Relaxed structures from a DFT study of these cases:
- H2O adsorbed on a full inhibitor layer of butylphosphonic acid (bound by BuPO3H2 → PC4H10O3* + ½ H2; 5.7 per nm²) on bare Ru(0001)
- the reaction C4H10O3P* + H2O → BuPO3H2 + OH* at a full inhibitor layer of butylphosphonic acid (bound by BuPO3H2 → PC4H10O3* + ½ H2; 5.7 per nm²) on bare Ru(0001)

They can include metastable forms and reference structures, such as a clean host or a free molecule. Learned potentials proposed many of the starting structures, and made any amorphous part.

A slab (C32H81O25P8Ru100), relaxed in r2SCAN+rVV10 with the first 50 atoms held:
246
Lattice="13.485 0 0 -6.7425 11.6784 0 0 0 32.5" pbc="T T F"
Ru 0 1.557 6
Ru 2.697 1.557 6
Ru 5.394 1.557 6
Ru 8.091 1.557 6
Ru 10.788 1.557 6
Ru -1.349 3.893 6
Ru 1.348 3.893 6
Ru 4.045 3.893 6
Ru 6.742 3.893 6
Ru 9.439 3.893 6
Ru -2.697 6.229 6
Ru 0 6.229 6
Ru 2.697 6.229 6
Ru 5.394 6.229 6
Ru 8.091 6.229 6
Ru -4.046 8.564 6
Ru -1.349 8.564 6
Ru 1.348 8.564 6
Ru 4.045 8.564 6
Ru 6.742 8.564 6
Ru -5.394 10.9 6
Ru -2.697 10.9 6
Ru 0 10.9 6
Ru 2.697 10.9 6
Ru 5.394 10.9 6
Ru 1.348 0.779 8.126
Ru 4.045 0.779 8.126
Ru 6.742 0.779 8.126
Ru 9.439 0.779 8.126
Ru 12.136 0.779 8.126
Ru 0 3.114 8.126
Ru 2.697 3.114 8.126
Ru 5.394 3.114 8.126
Ru 8.091 3.114 8.126
Ru 10.788 3.114 8.126
Ru -1.349 5.45 8.126
Ru 1.348 5.45 8.126
Ru 4.045 5.45 8.126
Ru 6.742 5.45 8.126
Ru 9.439 5.45 8.126
Ru -2.697 7.786 8.126
Ru 0 7.786 8.126
Ru 2.697 7.786 8.126
Ru 5.394 7.786 8.126
Ru 8.091 7.786 8.126
Ru -4.046 10.121 8.126
Ru -1.349 10.121 8.126
Ru 1.348 10.121 8.126
Ru 4.045 10.121 8.126
Ru 6.742 10.121 8.126
Ru -0.001 1.569 10.243
Ru 2.701 1.565 10.222
Ru 10.779 1.553 10.243
Ru -4.052 8.559 10.246
Ru -5.4 10.893 10.223
Ru -2.685 10.894 10.226
Ru 5.401 1.555 10.266
Ru 8.09 1.558 10.268
Ru -1.35 3.89 10.265
Ru 1.342 3.905 10.259
Ru 4.052 3.9 10.255
Ru 6.748 3.895 10.272
Ru 9.425 3.893 10.267
Ru -2.701 6.219 10.256
Ru 0.003 6.229 10.271
Ru 2.693 6.228 10.265
Ru 5.4 6.231 10.26
Ru 8.085 6.233 10.27
Ru -1.343 8.561 10.251
Ru 1.345 8.56 10.285
Ru 4.048 8.571 10.262
Ru 6.741 8.568 10.268
Ru 0.021 10.892 10.273
Ru 2.701 10.881 10.282
Ru 5.397 10.899 10.264
Ru 1.41 0.754 12.235
Ru -4.049 10.191 12.244
Ru 4.02 0.765 12.251
Ru 6.732 0.756 12.297
Ru 9.433 0.753 12.287
Ru 12.142 0.809 12.257
Ru 0.014 3.105 12.309
Ru 2.698 3.099 12.258
Ru 5.379 3.107 12.295
Ru 8.076 3.103 12.328
Ru 10.772 3.096 12.281
Ru -1.354 5.444 12.298
Ru 1.36 5.46 12.317
Ru 4.056 5.467 12.294
Ru 6.742 5.451 12.321
Ru 9.429 5.461 12.295
Ru -2.719 7.787 12.261
Ru -0.034 7.772 12.31
Ru 2.733 7.79 12.295
Ru 5.408 7.79 12.266
Ru 8.077 7.821 12.319
Ru -1.352 10.129 12.268
Ru 4.101 10.112 12.336
Ru 6.772 10.146 12.316
Ru 1.372 10.077 12.36
O -4.167 11.566 13.878
O 12.126 0.87 14.288
O -1.506 10.118 14.338
O 9.271 0.66 14.368
O 2.662 3.023 14.386
O 10.7 3.115 14.36
O 1.467 5.344 14.448
O 9.498 5.435 14.401
O -0.409 7.779 14.441
O 8.024 2.951 14.526
O 0.146 3.228 14.507
O 6.641 5.253 14.492
O 4.109 5.538 14.507
O 3.099 7.83 14.509
O -2.802 7.905 14.477
O 8.253 8.167 14.5
O 4.558 10.111 14.548
H -4.914 11.305 14.46
O 6.747 0.806 14.595
H 4.025 3.085 14.599
O 5.09 3.231 14.6
H -0.792 4.463 14.632
O -1.48 5.22 14.598
H -3.786 8.14 14.643
O 1.498 9.738 14.626
O 6.979 10.576 14.562
H 6.035 1.468 14.703
H 3.398 6.895 14.756
P 1.48 3.889 14.906
P 10.584 4.517 14.909
P -1.506 8.724 14.911
P 5.614 11.194 14.915
P 8.185 1.515 14.954
P 5.312 4.77 15.025
H 5.391 8.882 15.014
H 0.59 7.317 15.526
O 5.863 8.078 15.464
P 2.162 8.698 15.462
H 7.538 5.907 15.642
P 7.396 8 15.73
O 1.276 7.629 16.197
H -0.5 1.836 16.399
O 7.637 6.591 16.375
H 3.293 10.386 16.558
H -2.949 10.6 16.613
H -1.278 11.072 16.647
C 8.355 1.307 16.732
C 1.693 3.808 16.691
C 10.407 4.363 16.685
C -1.562 8.938 16.703
C 5.443 11.556 16.686
H 11.126 0.139 16.76
H 9.402 3.945 16.801
C 5.291 4.729 16.832
H -5.701 10.1 16.782
H 8.229 0.231 16.893
H 2.725 4.117 16.874
C 3.016 9.388 16.875
H 9.401 1.542 16.955
H 1.636 2.749 16.961
H 11.11 3.595 17.019
H -3.503 6.438 17.01
H 3.942 8.831 17.045
H 4.803 3.79 17.113
H -2.246 8.197 17.123
H -0.573 8.707 17.106
C 7.916 9.059 17.079
C -1.988 10.36 17.082
C -0.515 1.086 17.196
H 6.329 4.637 17.153
H 0.799 5.689 17.213
H -4.491 8.888 17.183
H 6.384 1.948 17.34
H 3.578 5.973 17.313
H 5.101 6.834 17.259
H 5.588 10.664 17.298
H 0.53 0.813 17.396
H -0.279 4.317 17.389
H 7.628 3.169 17.503
C 0.754 4.648 17.54
C -2.951 5.636 17.508
C 7.429 2.102 17.636
H -1.902 5.945 17.557
C 4.641 5.896 17.572
H 1.202 9.907 17.942
C 2.174 9.441 18.149
H 11.259 1.807 18.266
H 6.128 8.881 18.279
C 7.209 8.741 18.397
H 4.573 1.049 18.464
C 12.333 1.689 18.454
H 1.952 8.428 18.494
H 2.998 0.272 18.58
H -0.765 2.698 18.61
H 7.35 7.684 18.645
C -2.084 10.563 18.587
H 8.912 5.184 18.826
C 4.03 0.227 18.939
C 9.973 5.451 18.913
H 2.977 11.273 18.938
C 1.121 4.575 19.018
H -2.671 9.752 19.032
H -1.083 10.483 19.031
C 7.608 1.739 19.105
H 2.162 4.891 19.131
C 4.807 5.722 19.079
C 2.881 10.226 19.246
H 7.312 0.694 19.251
H 5.878 5.701 19.311
H -3.871 7.542 19.292
H 3.906 9.852 19.347
H -5.897 10.663 19.262
H 8.675 1.79 19.356
H 1.089 3.532 19.359
H 10.463 4.597 19.396
H 4.418 4.741 19.377
C 7.709 9.613 19.54
H 0.234 6.477 19.55
H 4.517 7.797 19.615
H 5.446 11.54 19.626
C 12.524 0.894 19.737
H 3.05 6.826 19.713
H -4.7 9.46 19.668
H 5.756 2.629 19.806
H -0.813 5.09 19.847
C -3.365 6.7 19.768
C 0.223 5.437 19.891
C 4.128 6.815 19.889
H -2.315 6.975 19.892
H 4.021 0.407 20.016
H 0.091 0.874 20.033
C 6.822 2.642 20.043
H 7.164 3.677 19.96
H 1.14 10.487 20.516
H 11.958 1.336 20.561
C 2.173 10.134 20.589
H 9.686 6.57 20.762
H 5.92 9.513 20.767
H 0.534 5.422 20.938
H 2.141 9.1 20.941
C 6.995 9.33 20.852
H 4.29 6.682 20.961
H 6.937 2.336 21.085
H 7.126 8.286 21.149
H 2.675 10.734 21.351
H 7.374 9.959 21.659

A molecule (C4H11O3P), relaxed in r2SCAN+rVV10:
19
C4H11O3P
C 0.316 0.926 2.858
C -0.558 0.378 1.739
C 0.206 0.221 0.429
C -0.675 -0.324 -0.694
P 0.187 -0.455 -2.254
O 0.791 0.76 -2.813
O 1.229 -1.632 -1.953
O -0.901 -1.125 -3.224
H 1.164 0.266 3.051
H 0.716 1.908 2.596
H -0.243 1.031 3.788
H -1.415 1.041 1.578
H -0.973 -0.592 2.032
H 0.62 1.188 0.125
H 1.058 -0.448 0.581
H -1.072 -1.313 -0.444
H -1.533 0.331 -0.87
H 2.031 -1.524 -2.475
H -0.949 -0.636 -4.052
